Relaxed point defects in CuGeSiP3 (Cm)

Each is one defect in a periodic cell, named by the atoms that it adds and removes. Nearby atoms may have rearranged, and its site needn't be the most stable one. Unless it was free, the lattice is the bulk crystal's, which may come from another functional.

Ge in place of one Cu atom (Cu8Ge10P27Si9, charge +3), loosely relaxed in r2SCAN:
54
Lattice="-10.0797 0 -4.8083 0 11.1915 0 8.4596 5.5957 -4.8047" pbc="T T T"
Ge -1.643 5.606 -9.523
P -2.153 11.203 -8.452
P -2.158 7.59 -8.411
P -2.146 14.804 -8.428
Ge 1.808 5.604 -7.962
P 1.169 11.205 -6.759
P -5.018 5.599 -6.732
P 1.185 7.49 -6.729
P -5.026 9.354 -6.739
P -5.028 13.063 -6.745
P 1.187 14.909 -6.728
Si -1.076 11.194 -6.525
Si -1.044 7.444 -6.44
Si -1.045 14.921 -6.45
P -7.851 3.721 -5.27
P -1.674 5.582 -5.267
P -7.845 7.418 -5.279
P 4.492 7.454 -5.304
P -1.691 9.339 -5.289
P -7.793 11.165 -5.264
P 4.495 11.168 -5.302
P -1.69 13.037 -5.297
P 4.494 14.877 -5.304
Cu -3.906 1.889 -4.815
Cu 2.292 3.742 -4.794
Cu -3.892 5.618 -4.813
Cu 2.287 7.477 -4.791
Cu -3.903 9.347 -4.812
Cu 2.284 11.208 -4.83
P -4.409 3.74 -3.671
P 1.784 5.593 -3.652
P -4.406 7.469 -3.669
P 1.789 9.343 -3.665
P -4.408 11.2 -3.666
P 1.785 13.04 -3.664
Ge -0.466 1.935 -3.27
Ge -6.661 7.461 -3.252
Ge -0.459 9.255 -3.277
Ge 5.649 11.21 -3.267
Ge 5.601 14.932 -3.253
Ge -6.662 3.753 -3.248
Ge -0.472 5.589 -3.242
Ge 5.584 7.463 -3.246
P -1.135 3.742 -1.95
P -1.128 7.445 -1.964
P -1.16 11.188 -2.028
Si -3.389 3.728 -1.726
Si 2.8 5.571 -1.702
Si -3.384 7.425 -1.726
Si 2.794 9.239 -1.724
Si -3.438 11.171 -1.676
Si 2.79 13.101 -1.72
Cu 0.005 3.781 -0.033
Cu 0.012 7.448 -0.048

Ge in place of one Cu atom (Cu8Ge10P27Si9, charge +1), loosely relaxed in r2SCAN:
54
Lattice="-10.0797 0 -4.8083 0 11.1915 0 8.4596 5.5957 -4.8047" pbc="T T T"
Ge -1.136 5.562 -8.605
P -2.152 11.18 -8.461
P -2.21 7.598 -8.396
P -2.232 14.753 -8.376
P -5.056 5.592 -6.768
P 1.175 7.482 -6.778
P -5.044 9.333 -6.766
P 1.146 11.201 -6.775
P -5.062 13.048 -6.773
P 1.191 14.924 -6.771
Si -1.064 7.473 -6.454
Si -1.106 11.197 -6.515
Si -1.052 14.936 -6.474
P -7.86 3.708 -5.304
P -1.69 5.598 -5.278
P -7.861 7.437 -5.302
P 4.479 7.429 -5.345
P -1.683 9.351 -5.288
P -7.716 11.178 -5.301
P 4.486 11.162 -5.319
P -1.673 13.045 -5.293
P 4.479 14.899 -5.344
Cu -3.897 1.902 -4.86
Cu 2.274 3.75 -4.82
Cu -3.917 5.619 -4.846
Cu 2.266 7.483 -4.829
Cu -3.902 9.337 -4.847
Cu 2.266 11.215 -4.838
P -4.421 3.74 -3.692
P 1.754 5.602 -3.671
P -4.425 7.467 -3.687
P 1.751 9.336 -3.678
P -4.321 11.207 -3.691
P 1.746 13.058 -3.679
Ge -6.677 3.751 -3.272
Ge -0.506 5.603 -3.254
Ge -6.68 7.462 -3.265
Ge 5.567 7.462 -3.283
Ge 5.647 11.193 -3.28
Ge -0.512 13.049 -3.253
Ge 5.561 14.907 -3.281
Ge -0.509 9.349 -3.247
Ge -6.567 11.201 -3.222
P -1.146 3.732 -1.979
P -1.149 7.47 -1.978
P -1.082 11.203 -1.903
Si -3.396 3.716 -1.744
Si 2.769 5.577 -1.721
Si -3.399 7.433 -1.74
Si 2.787 9.282 -1.747
Si -3.337 11.169 -1.725
Si 2.784 13.063 -1.75
Cu -0.007 3.764 -0.059
Cu -0.011 7.443 -0.055

Ge in place of one Cu atom (Cu8Ge10P27Si9, charge +2, atomic moments summing to 0.4 μB), relaxed in r2SCAN:
54
Lattice="-10.0797 0 -4.8083 0 11.1915 0 8.4596 5.5957 -4.8047" pbc="T T T"
Ge -1.605 5.571 -9.463
P -2.144 11.198 -8.452
P -2.194 7.574 -8.407
P -2.217 14.807 -8.405
P 1.176 7.486 -6.754
P 1.168 11.206 -6.762
P 1.171 14.924 -6.76
P -5.035 5.597 -6.739
P -5.023 9.347 -6.738
P -5.036 13.047 -6.724
Si -1.056 7.444 -6.455
Si -1.078 11.191 -6.522
Si -1.064 14.921 -6.464
P -7.856 3.706 -5.288
P -1.679 5.584 -5.269
P -7.854 7.442 -5.291
P 4.49 7.446 -5.302
P -1.681 9.333 -5.283
P -7.704 11.202 -5.336
P 4.502 11.169 -5.293
P -1.675 13.036 -5.289
P 4.491 14.883 -5.293
Cu -3.885 1.889 -4.803
Cu 2.273 3.747 -4.817
Cu -3.901 5.618 -4.817
Cu 2.278 7.474 -4.811
Cu -3.895 9.347 -4.808
Cu 2.284 11.212 -4.828
P -4.41 3.74 -3.666
P 1.778 5.594 -3.655
P -4.407 7.469 -3.663
P 1.791 9.336 -3.669
P -4.39 11.201 -3.657
P 1.788 13.052 -3.663
Ge -0.458 1.921 -3.252
Ge -6.671 3.755 -3.264
Ge -6.669 7.463 -3.264
Ge -0.458 9.275 -3.259
Ge -0.477 5.594 -3.243
Ge 5.584 7.462 -3.242
Ge -6.645 11.208 -3.21
Ge 5.655 11.207 -3.25
Ge 5.591 14.909 -3.231
P -1.135 3.743 -1.952
P -1.128 7.451 -1.957
P -1.158 11.189 -1.982
Si -3.39 3.724 -1.719
Si 2.788 5.574 -1.699
Si -3.386 7.434 -1.717
Si 2.817 9.276 -1.733
Si -3.425 11.163 -1.67
Si 2.831 13.074 -1.729
Cu 0 3.764 -0.031
Cu 0.004 7.461 -0.032

P in place of one Si atom (Cu24Ge24P73Si23, charge +1), relaxed in r2SCAN:
144
Lattice="-14.6394 0 4.8034 -5.52 0 -14.4201 -4.5597 -11.1915 9.6117" pbc="T T T"
P -8.923 -0.002 -11.571
Si -11.167 -0.002 -11.315
P -11.757 -1.867 -10.096
P -17.928 -0.003 -10.08
P -5.585 -0.002 -10.086
Cu -7.803 -3.734 -9.614
Cu -13.966 -1.849 -9.603
Cu -20.146 0.001 -9.613
P -8.306 -5.596 -8.454
P -14.489 -3.723 -8.463
P -8.311 -1.859 -8.456
Ge -10.57 -5.604 -8.06
Ge -10.576 -1.888 -8.067
Ge -4.399 -0.001 -8.053
Ge -16.76 -0.001 -8.033
P -11.212 -7.462 -6.754
P -11.208 -3.739 -6.754
P -17.392 -1.873 -6.755
P -5.034 -1.866 -6.754
P -11.226 -0.001 -6.754
Si -7.271 -5.595 -6.503
Si -13.452 -3.732 -6.518
Si -19.643 -1.867 -6.504
Si -7.281 -1.869 -6.501
P -13.44 0.001 -6.504
P -7.862 -7.46 -5.281
P -14.046 -5.587 -5.28
P -20.225 -3.73 -5.277
P -7.863 -3.734 -5.279
P -14.047 -1.847 -5.279
P -7.874 -0.001 -5.285
Cu -10.073 -7.449 -4.808
Cu -16.257 -5.596 -4.81
Cu -10.073 -3.742 -4.807
Cu -3.896 -1.856 -4.807
Cu -16.24 -1.848 -4.811
Cu -10.092 0 -4.813
P -10.581 -9.321 -3.654
P -16.76 -7.464 -3.656
P -16.751 -3.724 -3.656
P -4.405 -3.727 -3.651
P -10.585 -5.595 -3.642
P -10.575 -1.87 -3.649
P -16.774 0 -3.636
P -4.41 0 -3.645
Ge -12.845 -9.325 -3.256
Ge -12.848 -5.595 -3.253
Ge -19.022 -3.724 -3.256
Ge -6.668 -3.731 -3.25
Ge -6.676 -0.001 -3.251
Ge -19.02 -7.463 -3.245
Ge -12.832 -1.855 -3.237
P -13.488 -7.461 -1.955
P -19.662 -5.593 -1.957
P -13.488 -3.729 -1.954
P -7.307 -1.867 -1.95
P -19.665 -9.336 -1.943
P -7.311 -5.596 -1.95
P -13.493 -0.002 -1.94
P -1.126 -0.001 -1.946
Si -21.913 -9.326 -1.693
Si -9.563 -9.328 -1.696
Si -15.733 -7.455 -1.703
Si -9.558 -5.596 -1.688
Si -15.734 -3.725 -1.695
Si -9.552 -1.865 -1.689
Si -15.742 -0.001 -1.685
Si -3.376 -0.001 -1.693
P -16.315 -9.326 -0.485
P -10.144 -7.465 -0.469
P -16.323 -5.594 -0.477
P -10.138 -3.728 -0.466
P -16.322 -1.866 -0.468
P -3.96 -1.869 -0.473
P -10.143 -0.001 -0.47
Cu -12.356 -11.19 -0.005
Cu -18.521 -9.337 0.009
Cu -12.36 -7.453 -0.002
Cu -18.535 -5.594 -0.004
Cu -6.177 -5.595 -0.001
Cu -12.352 -3.735 -0.005
Cu -6.17 -1.856 -0.003
P -19.048 -7.463 1.148
P -19.013 -11.189 1.192
P -12.87 -9.328 1.157
P -6.671 -7.466 1.151
P -12.865 -5.594 1.159
P -6.681 -3.726 1.153
P -12.861 -1.866 1.159
P -6.684 -0.001 1.159
Ge -15.134 -9.305 1.544
Ge -21.312 -7.457 1.551
Ge -8.942 -7.47 1.552
Ge -15.129 -5.588 1.552
Ge -8.941 -3.73 1.563
Ge -15.125 -1.866 1.561
Ge -2.763 -1.87 1.553
Ge -8.946 -0.001 1.557
P -21.952 -9.321 2.856
P -9.591 -9.329 2.858
P -15.766 -7.455 2.857
P -9.581 -5.602 2.852
P -15.771 -3.731 2.858
P -3.408 -3.735 2.853
P -9.587 -1.86 2.865
Si -11.839 -9.324 3.111
Si -18.011 -7.459 3.092
Si -5.654 -7.468 3.113
Si -11.829 -5.599 3.109
Si -18.018 -3.735 3.106
Si -5.653 -3.738 3.105
Si -11.834 -1.87 3.114
P -18.607 -9.35 4.329
P -6.243 -9.327 4.341
P -12.422 -7.46 4.333
P -18.606 -5.607 4.332
P -6.243 -5.6 4.331
P -12.421 -3.736 4.332
Cu -20.802 -9.344 4.8
Cu -8.456 -9.334 4.805
Cu -14.632 -7.451 4.804
Cu -8.456 -5.595 4.805
Cu -14.632 -3.743 4.804
P -15.135 -9.319 5.964
P -8.964 -7.462 5.96
P -15.145 -5.597 5.97
P -15.138 -1.869 5.957
Ge -17.393 -9.341 6.374
Ge -5.045 -9.326 6.37
Ge -11.227 -7.462 6.362
Ge -17.408 -5.601 6.359
Ge -11.233 -3.735 6.36
P -11.866 -9.328 7.662
P -18.049 -7.467 7.656
P -11.871 -5.598 7.662
Si -14.111 -9.327 7.923
Si -7.94 -7.459 7.915
Si -14.118 -5.598 7.924
P -8.522 -9.326 9.139
P -14.698 -7.465 9.147
Cu -16.914 -11.19 9.615
Cu -10.731 -9.335 9.609
Cu -16.913 -7.454 9.607
P -17.42 -9.321 10.772

Ge in place of one P atom (Cu24Ge25P71Si24, charge -1), relaxed in r2SCAN:
144
Lattice="-14.6394 0 4.8034 -5.52 0 -14.4201 -4.5597 -11.1915 9.6117" pbc="T T T"
P -8.932 -0.001 -11.553
Si -11.181 0.001 -11.292
P -11.748 -1.88 -10.082
P -17.953 0 -10.097
P -5.584 0.001 -10.083
Cu -7.777 -3.752 -9.621
Cu -13.969 -1.851 -9.614
P -14.477 -3.723 -8.456
P -8.29 -1.889 -8.472
P -8.311 -5.598 -8.448
Ge -10.576 -5.608 -8.053
Ge -16.76 0 -8.071
Ge -4.391 0.001 -8.053
Ge -10.558 -1.857 -8.046
P -11.209 -7.474 -6.757
P -11.202 -3.747 -6.776
P -17.395 -1.865 -6.763
P -5.03 -1.864 -6.751
Ge -11.153 0 -6.633
Si -7.278 -5.596 -6.498
Si -13.448 -3.726 -6.5
Si -19.636 -1.866 -6.501
Si -7.28 -1.864 -6.514
Si -13.486 0 -6.491
P -7.86 -7.463 -5.279
P -14.039 -5.597 -5.283
P -20.21 -3.737 -5.282
P -7.86 -3.729 -5.28
P -14.074 -1.878 -5.273
P -7.841 0 -5.267
Cu -10.078 -11.189 -4.806
Cu -10.072 -7.453 -4.807
Cu -16.254 -5.594 -4.813
Cu -10.075 -3.746 -4.819
Cu -16.28 -1.868 -4.805
Cu -3.885 -1.855 -4.807
P -16.761 -7.458 -3.658
P -10.586 -9.322 -3.646
P -10.583 -5.596 -3.641
P -16.771 -3.734 -3.646
P -4.398 -3.723 -3.647
P -10.575 -1.892 -3.63
Ge -12.847 -5.598 -3.252
Ge -6.664 -3.726 -3.253
Ge -12.849 -1.869 -3.263
Ge -6.646 0 -3.251
Ge -12.848 -9.327 -3.241
Ge -19.021 -7.457 -3.241
Ge -19.03 -3.732 -3.244
P -7.302 -5.596 -1.957
P -13.487 -3.732 -1.953
P -7.307 -1.864 -1.952
P -13.484 -0.001 -1.96
P -19.665 -9.329 -1.948
P -13.489 -7.458 -1.948
P -19.672 -5.595 -1.944
P -1.121 -0.001 -1.948
Si -21.913 -9.326 -1.7
Si -9.558 -9.324 -1.693
Si -15.737 -7.465 -1.702
Si -9.545 -5.594 -1.691
Si -15.734 -3.733 -1.698
Si -9.555 -1.875 -1.682
Si -15.729 0.001 -1.702
Si -3.363 0 -1.683
P -16.307 -9.311 -0.469
P -10.13 -7.453 -0.475
P -16.32 -5.594 -0.477
P -10.132 -3.739 -0.456
P -16.314 -1.864 -0.477
P -3.959 -1.863 -0.464
P -10.141 0.001 -0.474
Cu -12.356 -11.189 0.006
Cu -18.527 -9.338 -0.001
Cu -12.339 -7.436 -0.009
Cu -18.533 -5.594 0.001
Cu -6.173 -5.594 -0.004
Cu -12.348 -3.738 -0.005
Cu -6.174 -1.853 -0.001
P -12.848 -9.297 1.14
P -19.065 -11.19 1.167
P -19.036 -7.465 1.156
P -6.692 -7.452 1.162
P -12.87 -5.59 1.164
P -6.68 -3.729 1.151
P -12.859 -1.868 1.152
Ge -15.116 -9.334 1.566
Ge -21.3 -7.464 1.551
Ge -8.95 -7.46 1.564
Ge -15.136 -5.583 1.559
Ge -8.94 -3.735 1.567
Ge -15.123 -1.862 1.554
Ge -2.768 -1.864 1.568
Ge -8.947 0.001 1.555
P -21.955 -9.328 2.848
P -15.761 -7.445 2.835
P -9.589 -9.328 2.862
P -9.592 -5.597 2.865
P -15.769 -3.719 2.856
P -3.408 -3.735 2.861
P -9.586 -1.864 2.859
Si -11.84 -9.327 3.099
Si -18.006 -7.465 3.112
Si -5.654 -7.457 3.111
Si -11.838 -5.594 3.114
Si -18.015 -3.725 3.114
Si -5.658 -3.725 3.106
Si -11.833 -1.864 3.107
P -18.636 -9.313 4.338
P -6.233 -9.327 4.332
P -12.419 -7.462 4.331
P -18.598 -5.595 4.329
P -6.241 -5.597 4.331
P -12.419 -3.727 4.333
Cu -20.844 -9.316 4.804
Cu -8.442 -9.332 4.805
Cu -14.634 -7.442 4.794
Cu -8.453 -5.595 4.81
Cu -14.632 -3.731 4.804
Cu -14.538 -11.189 4.978
P -21.327 -11.189 5.961
P -8.941 -11.189 5.979
P -15.135 -9.295 5.981
P -8.958 -7.464 5.966
P -15.142 -5.59 5.97
P -15.145 -1.864 5.966
Ge -17.41 -9.323 6.347
Ge -5.043 -9.33 6.364
Ge -11.224 -7.466 6.359
Ge -17.407 -5.594 6.36
Ge -11.222 -3.728 6.361
P -11.866 -9.33 7.661
P -18.046 -7.462 7.658
P -11.862 -5.598 7.654
Si -14.115 -9.315 7.929
Si -7.934 -7.466 7.922
Si -14.106 -5.596 7.92
P -8.519 -9.329 9.148
P -14.692 -7.453 9.155
Cu -16.914 -11.19 9.608
Cu -10.734 -9.335 9.611
Cu -16.909 -7.449 9.607
P -11.243 -11.19 10.779
P -17.419 -9.32 10.765
